Relaxed point defects in AlGeO3 (P-31m)

Each is one defect in a periodic cell, named by the atoms that it adds and removes. Nearby atoms may have rearranged, and its site needn't be the most stable one. Unless it was free, the lattice is the bulk crystal's, which may come from another functional.

One Ge vacancy (Al16Ge15O48, charge -3, atomic moments summing to 0.8 μB), loosely relaxed in r2SCAN:
79
Lattice="-4.8216 -8.3513 0 -9.6432 0 0 0 0 -11.5696" pbc="T T T"
O -5.649 -6.916 -10.619
O -0.828 -1.435 -10.622
O -7.985 0 -10.622
O -10.483 -6.888 -10.522
O -8.079 -5.635 -10.52
O -3.218 -5.575 -10.522
O -10.366 -4.178 -10.522
O -5.544 -4.171 -10.52
O -8.04 -2.776 -10.526
O -3.256 -2.716 -10.522
O -5.662 -1.463 -10.522
O -3.205 0 -10.523
Ge -12.039 -4.152 -9.874
Ge -7.218 -4.198 -9.877
Ge -4.849 0 -9.875
Ge 0 0.001 -7.682
Ge -7.238 -4.165 -7.475
Ge -2.416 -4.185 -7.478
Ge -4.811 0 -7.478
O -8.805 -6.896 -6.828
O -3.979 -6.892 -6.827
O -11.213 -5.628 -6.826
O -6.407 -5.605 -6.821
O -8.912 -4.177 -6.828
O -4.089 -4.174 -6.827
O -6.39 -2.722 -6.828
O -1.584 -2.746 -6.821
O -8.802 -1.457 -6.825
O -3.984 -1.454 -6.827
O -6.473 0 -6.821
O -1.684 0 -6.827
Al -12.093 -6.983 -5.787
Al -7.191 -6.981 -5.788
Al -9.642 -5.567 -5.788
Al -4.822 -5.613 -5.787
Al -4.821 -2.784 -5.788
Al -9.643 -2.737 -5.788
Al -7.272 -1.368 -5.787
Al -2.37 -1.37 -5.788
O -5.662 -6.895 -4.755
O -3.237 -5.607 -4.756
O -8.058 -2.745 -4.757
O -0.842 -1.458 -4.753
O -7.959 0 -4.753
O -3.168 0 -4.756
O -10.479 -6.897 -4.749
O -8.074 -5.628 -4.748
O -10.376 -4.178 -4.749
O -5.553 -4.173 -4.748
O -3.251 -2.724 -4.749
O -5.657 -1.454 -4.748
Ge -7.227 -4.183 -4.101
Ge -2.406 -4.168 -4.098
Ge -4.829 0 -4.099
Ge -9.642 -0.001 -3.881
Ge -9.614 -8.35 -1.698
Ge -7.245 -4.152 -1.696
Ge -2.424 -4.199 -1.699
O -8.802 -6.888 -1.051
O -11.207 -5.634 -1.051
O -8.919 -4.179 -1.053
O -4.097 -4.172 -1.051
O -1.602 -2.776 -1.05
O -6.384 -2.716 -1.053
O -3.98 -1.462 -1.051
O -6.424 -5.574 -1.046
O -8.814 -1.434 -0.951
O -6.437 0.001 -1.05
O -3.992 -6.914 -0.95
O -1.658 0.001 -0.95
Al -12.063 -6.965 -0.002
Al -7.221 -6.964 0
Al -9.642 -5.567 -0.002
Al -4.821 -5.579 0
Al -9.642 -2.772 -0.003
Al -4.821 -2.784 -0.002
Al -7.242 -1.386 -0.003
Al -2.4 -1.386 -0.002
Ge 0.001 0.001 -0.002

One O vacancy (Al16Ge16O47, charge +2), loosely relaxed in r2SCAN:
79
Lattice="-4.8216 -8.3513 0 -9.6432 0 0 0 0 -11.5696" pbc="T T T"
Al -4.752 -5.58 -11.532
Al -9.573 -2.771 -11.532
O -10.447 -6.931 -10.553
O -8.011 -5.609 -10.559
O -3.189 -2.742 -10.558
O -5.627 -1.419 -10.552
O -5.695 -6.863 -10.532
O -12.786 -5.673 -10.546
O -10.33 -4.173 -10.543
O -5.507 -4.177 -10.543
O -7.964 -2.677 -10.546
O -0.87 -1.487 -10.532
O -2.948 0 -10.36
Ge -11.999 -4.186 -9.867
Ge -7.177 -4.165 -9.869
Ge -4.784 0 -9.834
Ge -1.039 0.001 -9.612
Ge -7.257 -4.183 -7.47
Ge -2.435 -4.168 -7.47
Ge -4.848 0 -7.434
Ge -0.096 -0.001 -7.378
O -4.029 -6.906 -6.87
O -8.852 -1.446 -6.868
O -8.838 -6.903 -6.812
O -11.252 -5.627 -6.836
O -6.437 -5.642 -6.821
O -8.934 -4.175 -6.842
O -4.113 -4.177 -6.842
O -6.43 -2.725 -6.836
O -1.616 -2.71 -6.821
O -4.017 -1.449 -6.811
O -6.535 -0.001 -6.85
O -1.766 -0.001 -6.754
Al -12.087 -6.958 -5.805
Al -9.68 -5.563 -5.796
Al -4.86 -5.563 -5.798
Al -9.681 -2.789 -5.798
Al -4.858 -2.79 -5.795
Al -7.266 -1.394 -5.804
Al -7.283 -6.951 -5.731
Al -2.461 -1.401 -5.731
O -3.287 -5.636 -4.764
O -10.413 -4.176 -4.767
O -5.592 -4.176 -4.767
O -8.108 -2.717 -4.764
O -8.01 0 -4.775
O -10.525 -6.902 -4.748
O -5.68 -6.906 -4.734
O -8.117 -5.617 -4.735
O -3.295 -2.735 -4.735
O -5.704 -1.45 -4.747
O -0.859 -1.446 -4.733
O -3.197 0 -4.694
Ge -7.264 -4.164 -4.137
Ge -2.442 -4.188 -4.138
Ge -4.882 0 -4.109
Ge -0.019 -0.001 -4.094
Ge -7.166 -4.207 -1.755
Ge -11.987 -4.143 -1.754
Ge -9.603 0 -1.662
Ge -4.8 0 -1.703
O -11.085 -5.577 -1.131
O -6.299 -5.631 -1.094
O -6.262 -2.774 -1.131
O -11.12 -2.719 -1.094
O -8.775 -6.936 -0.995
O -3.98 -4.208 -1.023
O -8.803 -4.143 -1.024
O -3.954 -1.414 -0.993
O -6.491 0 -0.988
O -1.642 0 -1.033
O -13.56 -6.978 -0.896
O -8.738 -1.374 -0.897
Al -11.909 -6.814 -0.159
Al -7.087 -1.536 -0.159
Al -7.181 -6.896 -0.1
Al -2.359 -1.455 -0.099
Al -9.559 -5.526 -0.003
Al -4.737 -2.825 -0.002

One O vacancy (Al16Ge16O47, charge +1, atomic moments summing to 0.7 μB), loosely relaxed in r2SCAN:
79
Lattice="-4.8216 -8.3513 0 -9.6432 0 0 0 0 -11.5696" pbc="T T T"
Al -4.845 -5.614 -11.505
Al -9.666 -2.738 -11.505
O -10.54 -6.922 -10.573
O -5.794 -6.901 -10.551
O -8.101 -5.606 -10.564
O -10.404 -4.169 -10.551
O -5.582 -4.181 -10.551
O -3.279 -2.745 -10.565
O -0.972 -1.45 -10.552
O -5.719 -1.429 -10.572
O -3.172 0 -10.58
O -12.864 -5.665 -10.539
O -8.043 -2.686 -10.539
Ge -7.249 -4.175 -9.873
Ge -2.427 -4.176 -9.873
Ge -4.866 0 -9.883
Ge -1.203 -0.001 -9.497
Ge -12.015 -4.168 -7.466
Ge -7.193 -4.183 -7.465
Ge -9.554 0 -7.468
Ge -4.789 0 -7.462
O -13.577 -6.896 -6.774
O -8.754 -6.913 -6.836
O -11.175 -5.621 -6.832
O -6.354 -5.63 -6.815
O -8.863 -4.175 -6.821
O -4.042 -4.177 -6.821
O -11.176 -2.721 -6.816
O -6.352 -2.731 -6.833
O -8.756 -1.455 -6.774
O -3.933 -1.438 -6.835
O -6.461 0 -6.826
O -1.575 0 -6.678
Al -12.015 -6.953 -5.773
Al -7.181 -6.967 -5.751
Al -9.601 -5.568 -5.8
Al -4.778 -5.569 -5.767
Al -9.6 -2.782 -5.767
Al -4.779 -2.783 -5.8
Al -7.193 -1.398 -5.773
Al -2.36 -1.384 -5.751
O -10.441 -6.897 -4.755
O -8.038 -5.635 -4.753
O -3.216 -2.717 -4.753
O -5.619 -1.454 -4.754
O -5.615 -6.876 -4.677
O -12.843 -5.618 -4.732
O -10.338 -4.18 -4.747
O -5.516 -4.17 -4.747
O -8.021 -2.733 -4.732
O -10.437 -1.476 -4.677
O -7.919 0 -4.711
O -3.126 0 -4.705
Ge -12.014 -4.16 -4.123
Ge -7.192 -4.192 -4.123
Ge -9.602 0 -4.093
Ge -4.806 0 -4.113
Ge -7.242 -4.222 -1.755
Ge -2.42 -4.128 -1.755
Ge -4.854 0 -1.716
Ge -0.022 0 -1.669
O -8.855 -6.893 -1.063
O -11.169 -5.568 -1.135
O -6.379 -5.638 -1.084
O -6.347 -2.783 -1.134
O -11.2 -2.713 -1.085
O -4.033 -1.458 -1.062
O -1.721 -0.001 -1.1
O -4.059 -4.227 -1.033
O -8.881 -4.126 -1.033
O -6.552 0 -1.013
O -13.629 -6.981 -0.887
O -8.807 -1.37 -0.886
Al -11.986 -6.812 -0.166
Al -7.164 -1.539 -0.166
Al -7.267 -6.921 -0.11
Al -2.445 -1.431 -0.111
Al -9.637 -5.516 -0.026
Al -4.815 -2.836 -0.026

One interstitial Al atom (Al17Ge16O48, charge +1), loosely relaxed in r2SCAN:
81
Lattice="-4.8216 -8.3513 0 -9.6432 0 0 0 0 -11.5696" pbc="T T T"
O -12.787 -8.279 -10.568
O -10.539 -6.968 -10.567
O -5.641 -6.917 -10.553
O -12.798 -5.677 -10.566
O -10.37 -4.194 -10.551
O -5.647 -1.461 -10.551
O -8.076 -5.637 -10.531
O -5.539 -4.209 -10.531
O -8.043 -2.727 -10.533
O -3.244 -2.726 -10.535
O -10.475 -1.478 -10.537
O -3.119 -0.015 -10.536
Ge -7.22 -4.191 -9.869
Ge -12.017 -4.122 -9.858
Ge -4.763 -0.069 -9.86
Ge -0.056 -0.027 -9.859
Al -12.043 -6.972 -9.26
Ge -7.227 -4.185 -7.461
Ge -12.05 -4.191 -7.443
Ge -9.632 -0.009 -7.442
Ge -4.82 -0.005 -7.444
O -8.811 -6.904 -6.814
O -6.39 -5.633 -6.81
O -8.899 -4.189 -6.812
O -4.081 -4.2 -6.815
O -11.205 -2.737 -6.822
O -6.393 -2.736 -6.811
O -8.788 -1.456 -6.813
O -3.983 -1.466 -6.824
O -1.671 -0.005 -6.824
O -13.642 -6.936 -6.722
O -11.222 -5.606 -6.719
O -6.458 -0.017 -6.721
Al -7.228 -6.967 -5.78
Al -9.635 -2.795 -5.779
Al -4.818 -2.797 -5.78
Al -2.405 -1.403 -5.794
Al -12.048 -6.971 -5.701
Al -9.631 -5.571 -5.744
Al -4.827 -5.577 -5.744
Al -7.223 -1.412 -5.743
O -3.241 -2.733 -4.754
O -10.479 -1.46 -4.754
O -3.14 -0.014 -4.756
O -10.465 -6.904 -4.688
O -5.676 -6.908 -4.708
O -8.06 -5.638 -4.73
O -3.256 -5.633 -4.688
O -10.36 -4.169 -4.709
O -5.554 -4.182 -4.732
O -8.067 -2.739 -4.731
O -5.645 -1.481 -4.709
O -7.96 -0.023 -4.688
Ge -12.045 -4.171 -4.107
Ge -7.227 -4.186 -4.097
Ge -4.803 -0.022 -4.103
Ge -0.009 -0.014 -4.105
Ge -7.22 -4.19 -1.709
Ge -2.398 -4.142 -1.728
Ge -4.767 -0.039 -1.731
Ge -0.03 -0.038 -1.731
O -4.01 -6.906 -1.123
O -11.176 -5.612 -1.122
O -6.472 -0.055 -1.123
O -8.82 -6.934 -1.013
O -6.399 -5.64 -1.044
O -8.885 -4.177 -1.043
O -4.044 -4.206 -1.011
O -6.374 -2.756 -1.044
O -11.191 -2.728 -1.041
O -3.967 -1.482 -1.042
O -8.795 -1.433 -1.014
O -1.679 -0.011 -1.042
Al -12.041 -6.976 -0.324
Al -7.232 -6.964 -0.008
Al -9.626 -5.563 -0.03
Al -4.829 -5.589 -0.031
Al -9.615 -2.793 -0.008
Al -4.812 -2.814 -0.008
Al -7.204 -1.421 -0.031
Al -2.398 -1.407 -0.021

One interstitial Al atom (Al17Ge16O48, charge +3), loosely relaxed in r2SCAN:
81
Lattice="-4.8216 -8.3513 0 -9.6432 0 0 0 0 -11.5696" pbc="T T T"
Al -12.052 -6.964 -11.476
Al -4.892 -5.588 -11.535
Al -9.623 -5.506 -11.524
Al -7.182 -1.449 -11.53
O -3.246 -2.688 -10.596
O -0.873 -1.477 -10.594
O -3.106 -0.028 -10.595
O -5.703 -6.905 -10.51
O -8.083 -5.626 -10.518
O -5.552 -4.197 -10.521
O -10.354 -4.141 -10.503
O -8.056 -2.719 -10.52
O -5.635 -1.495 -10.508
O -12.794 -8.207 -10.118
O -10.6 -6.985 -10.124
O -12.754 -5.701 -10.111
Ge -7.23 -4.18 -9.868
Ge -4.701 -0.128 -9.851
Ge -0.162 -0.045 -9.85
Ge -2.362 -4.017 -9.846
Al -12.054 -6.963 -8.683
Ge -7.231 -4.175 -7.495
Ge -2.458 -4.012 -7.514
Ge -0.116 -0.122 -7.513
Ge -4.655 -0.041 -7.515
O -13.497 -6.982 -7.25
O -11.309 -8.201 -7.25
O -11.344 -5.691 -7.239
O -8.758 -6.9 -6.86
O -4.108 -4.136 -6.853
O -8.828 -1.491 -6.856
O -6.378 -5.62 -6.841
O -8.91 -4.19 -6.845
O -6.406 -2.713 -6.843
O -1.574 -2.68 -6.769
O -3.945 -1.472 -6.767
O -1.71 -0.02 -6.768
Al -12.055 -6.96 -5.89
Al -7.206 -6.951 -5.773
Al -9.578 -5.584 -5.84
Al -4.844 -5.496 -5.827
Al -9.65 -2.809 -5.773
Al -4.841 -2.763 -5.771
Al -7.282 -1.445 -5.831
Al -2.41 -1.39 -5.666
O -12.79 -8.331 -4.922
O -10.498 -6.912 -4.924
O -5.56 -6.913 -4.861
O -12.874 -5.636 -4.919
O -10.441 -4.255 -4.865
O -5.698 -1.357 -4.862
O -7.98 -8.322 -4.694
O -8.054 -5.632 -4.749
O -5.562 -4.154 -4.743
O -8.086 -2.738 -4.745
O -3.266 -2.75 -4.694
O -10.451 -1.454 -4.693
Ge -14.41 -8.342 -4.121
Ge -9.678 -8.308 -4.123
Ge -12.071 -4.227 -4.12
Ge -7.235 -4.177 -4.091
Ge -14.428 -8.315 -1.675
Ge -9.695 -8.346 -1.673
Ge -12.032 -4.232 -1.673
Ge -7.234 -4.179 -1.701
O -6.482 -8.329 -1.1
O -11.196 -2.755 -1.1
O -4.013 -1.459 -1.1
O -6.414 -5.638 -1.049
O -8.903 -4.164 -1.044
O -6.379 -2.743 -1.047
O -11.317 -8.337 -0.875
O -13.609 -6.916 -0.873
O -8.904 -6.92 -0.929
O -11.233 -5.64 -0.871
O -4.022 -4.261 -0.933
O -8.766 -1.363 -0.93
Al -2.409 -1.398 -0.128
Al -7.257 -6.958 -0.021
Al -9.622 -2.771 -0.019
Al -4.812 -2.815 -0.022

One interstitial Al atom (Al17Ge16O48, charge -1), loosely relaxed in r2SCAN:
81
Lattice="-4.8216 -8.3513 0 -9.6432 0 0 0 0 -11.5696" pbc="T T T"
O -10.611 -6.853 -10.676
O -5.782 -1.558 -10.704
O -1.059 -1.517 -10.657
O -3.414 -0.037 -10.667
O -5.875 -6.907 -10.64
O -8.224 -5.62 -10.587
O -10.524 -4.189 -10.61
O -5.702 -4.221 -10.611
O -3.408 -2.788 -10.607
O -3.389 -5.639 -10.534
O -8.215 -2.767 -10.549
O -8.126 -0.036 -10.456
Ge -7.35 -4.212 -9.906
Ge -2.529 -4.182 -9.907
Ge -5.123 -0.04 -9.88
Ge -0.477 -0.046 -9.796
Al -12.058 -8.347 -8.699
Ge -9.177 -8.299 -7.562
Ge -14.141 -8.298 -7.482
Ge -7.093 -4.161 -7.46
Ge -11.916 -4.132 -7.462
O -11.139 -8.307 -6.907
O -11.053 -5.577 -6.817
O -6.217 -5.556 -6.76
O -8.743 -4.153 -6.758
O -3.921 -4.123 -6.757
O -11.043 -2.723 -6.784
O -6.235 -2.704 -6.834
O -6.206 -8.305 -6.7
O -13.482 -6.782 -6.659
O -8.569 -6.831 -6.711
O -8.655 -1.487 -6.693
O -3.751 -1.434 -6.728
Al -4.644 -2.729 -5.762
Al -7.073 -1.374 -5.755
Al -11.895 -6.903 -5.743
Al -7.02 -6.922 -5.713
Al -9.467 -5.545 -5.747
Al -4.656 -5.496 -5.689
Al -9.476 -2.776 -5.711
Al -2.199 -1.353 -5.733
O -10.324 -6.877 -4.755
O -5.503 -1.403 -4.775
O -12.619 -8.318 -4.698
O -7.792 -8.317 -4.667
O -12.71 -5.578 -4.684
O -7.9 -5.602 -4.693
O -10.212 -4.161 -4.682
O -5.392 -4.105 -4.678
O -7.887 -2.699 -4.69
O -3.074 -2.672 -4.699
O -10.312 -1.453 -4.659
O -5.494 -6.825 -4.629
Ge -14.308 -8.32 -4.073
Ge -9.49 -8.321 -4.093
Ge -7.076 -4.154 -4.059
Ge -11.896 -4.122 -4.067
Ge -7.369 -4.217 -1.738
Ge -2.549 -4.188 -1.734
Ge -4.959 -0.023 -1.725
Ge -0.132 -0.023 -1.701
O -4.131 -1.518 -1.167
O -8.954 -6.89 -1.139
O -6.55 -5.668 -1.102
O -11.38 -5.644 -1.11
O -9.052 -4.181 -1.116
O -4.233 -4.237 -1.119
O -6.558 -2.763 -1.11
O -1.723 -2.74 -1.106
O -6.648 -0.024 -1.097
O -1.832 -0.027 -1.131
O -4.12 -6.94 -1.024
O -8.942 -1.467 -1.041
Al -7.425 -6.989 -0.069
Al -9.79 -5.565 -0.089
Al -9.799 -2.798 -0.051
Al -4.969 -2.846 -0.105
Al -2.606 -1.423 -0.085
Al -12.193 -6.968 -0.045
Al -4.98 -5.615 -0.038
Al -7.373 -1.438 -0.049

One interstitial Al atom (Al17Ge16O48, charge +2, atomic moments summing to 0.5 μB), loosely relaxed in r2SCAN:
81
Lattice="-4.8216 -8.3513 0 -9.6432 0 0 0 0 -11.5696" pbc="T T T"
O -5.654 -6.92 -10.538
O -8.078 -5.636 -10.521
O -10.37 -4.182 -10.536
O -5.541 -4.208 -10.52
O -8.046 -2.725 -10.522
O -3.248 -2.703 -10.538
O -10.495 -1.491 -10.537
O -5.642 -1.468 -10.536
O -3.1 -0.023 -10.536
O -12.784 -8.261 -10.431
O -10.556 -6.973 -10.433
O -12.788 -5.687 -10.43
Ge -7.222 -4.19 -9.861
Ge -2.366 -4.067 -9.845
Ge -4.722 -0.105 -9.845
Ge -0.111 -0.046 -9.846
Al -12.042 -6.974 -9.259
Ge -7.226 -4.186 -7.47
Ge -2.407 -4.143 -7.437
Ge -4.772 -0.031 -7.436
Ge -0.029 -0.037 -7.435
O -13.617 -6.921 -6.864
O -11.218 -5.635 -6.862
O -6.482 -0.005 -6.863
O -8.793 -6.91 -6.83
O -6.388 -5.636 -6.824
O -8.899 -4.187 -6.825
O -4.081 -4.185 -6.829
O -11.201 -2.715 -6.81
O -6.388 -2.737 -6.825
O -8.799 -1.467 -6.827
O -3.961 -1.482 -6.81
O -1.691 -0.015 -6.811
Al -12.047 -6.971 -5.773
Al -7.222 -6.961 -5.774
Al -9.626 -5.575 -5.789
Al -4.822 -5.573 -5.788
Al -9.629 -2.802 -5.773
Al -4.823 -2.798 -5.774
Al -7.226 -1.413 -5.788
Al -2.403 -1.403 -5.748
O -10.474 -6.913 -4.764
O -5.635 -6.92 -4.759
O -12.883 -5.637 -4.763
O -10.387 -4.197 -4.759
O -5.653 -1.444 -4.759
O -7.962 -0.01 -4.764
O -8.063 -5.637 -4.741
O -5.55 -4.188 -4.741
O -8.062 -2.736 -4.741
O -3.247 -2.741 -4.734
O -10.466 -1.464 -4.733
O -3.141 -0.004 -4.735
Ge -12.053 -4.19 -4.108
Ge -7.226 -4.186 -4.108
Ge -9.629 -0.014 -4.109
Ge -4.815 -0.004 -4.11
Ge -12.035 -4.159 -1.721
Ge -7.222 -4.19 -1.707
Ge -4.789 -0.037 -1.72
Ge -0.021 -0.021 -1.72
O -4.005 -6.906 -1.058
O -11.183 -5.616 -1.058
O -11.188 -2.733 -1.053
O -3.977 -1.483 -1.052
O -6.477 -0.048 -1.059
O -1.679 -0.002 -1.053
O -8.855 -6.945 -0.966
O -6.403 -5.641 -1.041
O -8.888 -4.173 -1.04
O -4.019 -4.228 -0.964
O -6.374 -2.756 -1.041
O -8.79 -1.397 -0.965
Al -12.043 -6.974 -0.279
Al -2.4 -1.406 -0.052
Al -7.239 -6.96 -0.007
Al -4.849 -5.589 -0.003
Al -9.62 -5.546 -0.003
Al -9.612 -2.789 -0.008
Al -4.814 -2.82 -0.007
Al -7.196 -1.436 -0.003

One interstitial Ge atom (Al16Ge17O48, charge +2), loosely relaxed in r2SCAN:
81
Lattice="-4.8216 -8.3513 0 -9.6432 0 0 0 0 -11.5696" pbc="T T T"
O -7.946 -8.343 -10.545
O -10.49 -6.898 -10.544
O -5.695 -6.874 -10.544
O -8.092 -5.661 -10.547
O -12.887 -5.641 -10.535
O -10.385 -4.155 -10.536
O -5.568 -4.178 -10.546
O -7.982 -2.695 -10.485
O -3.28 -2.731 -10.537
O -0.852 -1.453 -10.543
O -5.746 -1.38 -10.488
O -8.003 -0.102 -10.488
Ge -9.566 -8.258 -9.851
Ge -4.957 -8.322 -9.857
Ge -7.207 -4.302 -9.854
Ge -2.421 -4.175 -9.872
Ge -7.241 -1.396 -9.133
Ge -2.42 -4.175 -7.468
Ge -9.617 -8.331 -7.43
Ge -4.868 -8.329 -7.427
Ge -7.243 -4.219 -7.427
O -6.534 -8.349 -6.815
O -8.802 -6.879 -6.817
O -3.992 -6.897 -6.832
O -6.393 -5.653 -6.818
O -11.228 -5.625 -6.824
O -8.922 -4.174 -6.833
O -4.094 -4.174 -6.826
O -6.417 -2.744 -6.825
O -1.584 -2.727 -6.823
O -3.994 -1.454 -6.83
O -8.827 -1.432 -6.823
O -6.486 -0.002 -6.826
Al -7.244 -6.96 -5.751
Al -12.064 -6.948 -5.781
Al -9.662 -5.561 -5.776
Al -4.823 -5.562 -5.776
Al -9.664 -2.787 -5.78
Al -4.823 -2.791 -5.78
Al -2.422 -1.401 -5.774
Al -7.244 -1.391 -5.744
O -12.796 -8.347 -4.746
O -10.491 -6.905 -4.749
O -5.665 -6.899 -4.74
O -8.082 -5.62 -4.741
O -3.259 -5.626 -4.741
O -10.388 -4.176 -4.741
O -5.574 -4.174 -4.749
O -8.085 -2.723 -4.747
O -3.26 -2.724 -4.741
O -5.669 -1.456 -4.746
O -0.845 -1.448 -4.745
O -3.161 -0.004 -4.739
Ge -4.829 -8.35 -4.12
Ge -7.244 -4.173 -4.112
Ge -2.42 -4.175 -4.113
Ge -4.834 -0.002 -4.117
Ge -9.631 -8.329 -1.727
Ge -4.863 -8.342 -1.725
Ge -7.235 -4.207 -1.732
Ge -2.422 -4.176 -1.722
O -11.322 -8.316 -1.081
O -8.82 -6.886 -1.057
O -11.216 -5.61 -1.053
O -6.392 -5.631 -1.057
O -4.089 -4.194 -1.053
O -6.382 -2.748 -1.08
O -1.605 -2.723 -1.053
O -8.849 -1.462 -1.079
O -1.696 -0.011 -1.055
O -13.634 -6.955 -0.988
O -8.871 -4.144 -0.989
O -4.045 -1.426 -0.987
Al -7.243 -1.39 -0.295
Al -7.243 -6.96 -0.062
Al -12.039 -6.925 -0.027
Al -4.812 -5.575 -0.018
Al -9.657 -5.546 -0.019
Al -9.697 -2.779 -0.029
Al -4.817 -2.823 -0.029
Al -2.438 -1.405 -0.017

One interstitial Ge atom (Al16Ge17O48, charge +4), loosely relaxed in r2SCAN:
81
Lattice="-4.8216 -8.3513 0 -9.6432 0 0 0 0 -11.5696" pbc="T T T"
Al -7.239 -1.398 -11.503
O -7.944 -8.331 -10.615
O -5.71 -6.886 -10.615
O -8.072 -5.675 -10.611
O -3.284 -2.745 -10.554
O -10.469 -6.841 -10.521
O -12.876 -5.642 -10.546
O -10.389 -4.151 -10.542
O -5.525 -4.223 -10.532
O -0.911 -1.466 -10.519
O -7.903 -2.662 -10.085
O -5.829 -1.323 -10.056
O -8.015 -0.193 -10.064
Ge -5.044 -8.324 -9.851
Ge -9.522 -8.185 -9.854
Ge -7.16 -4.372 -9.86
Ge -2.421 -4.177 -9.876
Ge -7.244 -1.384 -8.689
Ge -9.442 -8.322 -7.519
Ge -4.964 -8.175 -7.528
Ge -7.328 -4.367 -7.525
Ge -2.425 -4.172 -7.497
O -6.596 -2.653 -7.313
O -8.666 -1.315 -7.316
O -6.472 -0.19 -7.311
O -4.018 -6.835 -6.852
O -8.964 -4.221 -6.854
O -6.542 -8.32 -6.763
O -8.778 -6.881 -6.762
O -6.416 -5.665 -6.763
O -11.258 -5.636 -6.825
O -4.098 -4.142 -6.823
O -11.206 -2.737 -6.826
O -3.932 -1.462 -6.848
Al -7.246 -1.389 -5.877
Al -12.143 -6.862 -5.784
Al -9.684 -5.603 -5.77
Al -4.855 -5.522 -5.767
Al -9.7 -2.892 -5.785
Al -4.717 -2.763 -5.781
Al -2.376 -1.392 -5.767
Al -7.246 -6.956 -5.648
O -10.543 -7.005 -4.868
O -5.641 -4.078 -4.868
O -8.067 -2.715 -4.94
O -10.377 -1.436 -4.868
O -5.687 -1.436 -4.937
O -7.985 -0.015 -4.939
O -5.641 -6.894 -4.692
O -8.104 -5.598 -4.693
O -3.3 -5.597 -4.719
O -10.395 -4.218 -4.723
O -3.219 -2.701 -4.719
O -3.173 -0.026 -4.691
Ge -2.423 -4.173 -4.076
Ge -7.27 -4.121 -4.118
Ge -9.601 -0.005 -4.117
Ge -4.869 -0.041 -4.116
Ge -12.052 -4.179 -1.725
Ge -7.221 -4.128 -1.692
Ge -9.616 -0.049 -1.688
Ge -4.886 -0.01 -1.69
O -8.846 -6.901 -1.112
O -11.185 -5.606 -1.079
O -6.384 -5.603 -1.115
O -4.084 -4.229 -1.088
O -1.615 -2.711 -1.077
O -1.669 -0.034 -1.112
O -13.587 -7.013 -0.935
O -8.844 -4.085 -0.933
O -6.416 -2.72 -0.878
O -8.798 -1.443 -0.868
O -4.108 -1.443 -0.942
O -6.501 -0.022 -0.864
Al -7.241 -6.963 -0.158
Al -11.99 -6.872 -0.014
Al -4.804 -5.61 -0.04
Al -9.632 -5.53 -0.034
Al -4.782 -2.904 -0.036
Al -9.758 -2.768 -0.004
Al -2.463 -1.401 -0.039

One interstitial Ge atom (Al16Ge17O48, charge -2), loosely relaxed in r2SCAN:
81
Lattice="-4.8216 -8.3513 0 -9.6432 0 0 0 0 -11.5696" pbc="T T T"
Al -7.073 -6.83 -11.545
Al -7.221 -1.174 -11.499
O -3.246 -2.608 -10.848
O -3.124 -5.363 -10.731
O -10.279 -4.088 -10.689
O -0.89 -1.417 -10.691
O -7.906 -8.24 -10.582
O -12.632 -8.042 -10.553
O -10.353 -6.748 -10.597
O -5.488 -6.632 -10.59
O -7.972 -5.497 -10.588
O -5.505 -3.984 -10.631
O -5.59 -1.298 -10.609
O -7.999 -2.589 -10.514
Ge -9.586 -8.216 -9.919
Ge -7.145 -4.053 -9.913
Ge -2.247 -3.832 -9.872
Ge -4.032 -6.951 -9.415
Ge -1.693 -1.557 -9.025
Ge -12.208 -4.542 -7.553
Ge -9.716 -0.153 -7.554
Ge -7.246 -4.313 -7.468
Ge -4.866 -0.105 -7.463
O -8.834 -7.046 -6.761
O -6.454 -5.764 -6.769
O -8.932 -4.34 -6.842
O -11.316 -2.956 -6.779
O -6.429 -2.863 -6.792
O -8.857 -1.595 -6.761
O -4.042 -1.57 -6.817
O -6.534 -0.151 -6.798
O -11.256 -5.834 -6.708
O -4.167 -4.348 -6.707
O -13.722 -7.12 -6.557
O -1.68 -0.114 -6.604
Al -9.69 -5.713 -5.756
Al -9.707 -2.932 -5.81
Al -4.863 -2.928 -5.759
Al -7.298 -1.539 -5.768
Al -12.114 -7.122 -5.69
Al -7.271 -7.106 -5.689
Al -4.875 -5.726 -5.677
Al -2.445 -1.545 -5.748
O -8.125 -2.882 -4.758
O -10.528 -7.043 -4.706
O -8.128 -5.757 -4.688
O -10.389 -4.317 -4.731
O -5.611 -4.305 -4.697
O -3.31 -2.84 -4.717
O -10.518 -1.619 -4.665
O -5.707 -1.597 -4.712
O -3.21 -0.158 -4.685
O -5.747 -6.994 -4.579
O -12.926 -5.758 -4.633
O -7.971 -0.184 -4.641
Ge -12.071 -4.28 -4.11
Ge -7.285 -4.294 -4.081
Ge -9.684 -0.138 -4.075
Ge -4.881 -0.14 -4.078
Ge -2.354 -4.076 -1.775
Ge -14.384 -8.226 -1.693
Ge -9.602 -8.175 -1.748
Ge -7.165 -4.032 -1.734
O -11.127 -2.605 -1.258
O -3.895 -6.738 -1.171
O -11.092 -5.513 -1.173
O -4.081 -4.024 -1.245
O -3.941 -1.288 -1.187
O -11.259 -8.204 -1.087
O -6.429 -8.182 -1.09
O -8.702 -6.772 -1.097
O -6.331 -5.484 -1.106
O -8.818 -4.026 -1.089
O -6.379 -2.551 -1.115
O -8.729 -1.294 -0.996
Al -4.745 -5.375 -0.153
Al -4.803 -2.618 -0.159
Al -2.354 -1.287 -0.231
Al -11.943 -6.78 -0.121
Al -9.531 -5.437 -0.083
Al -9.585 -2.654 -0.051
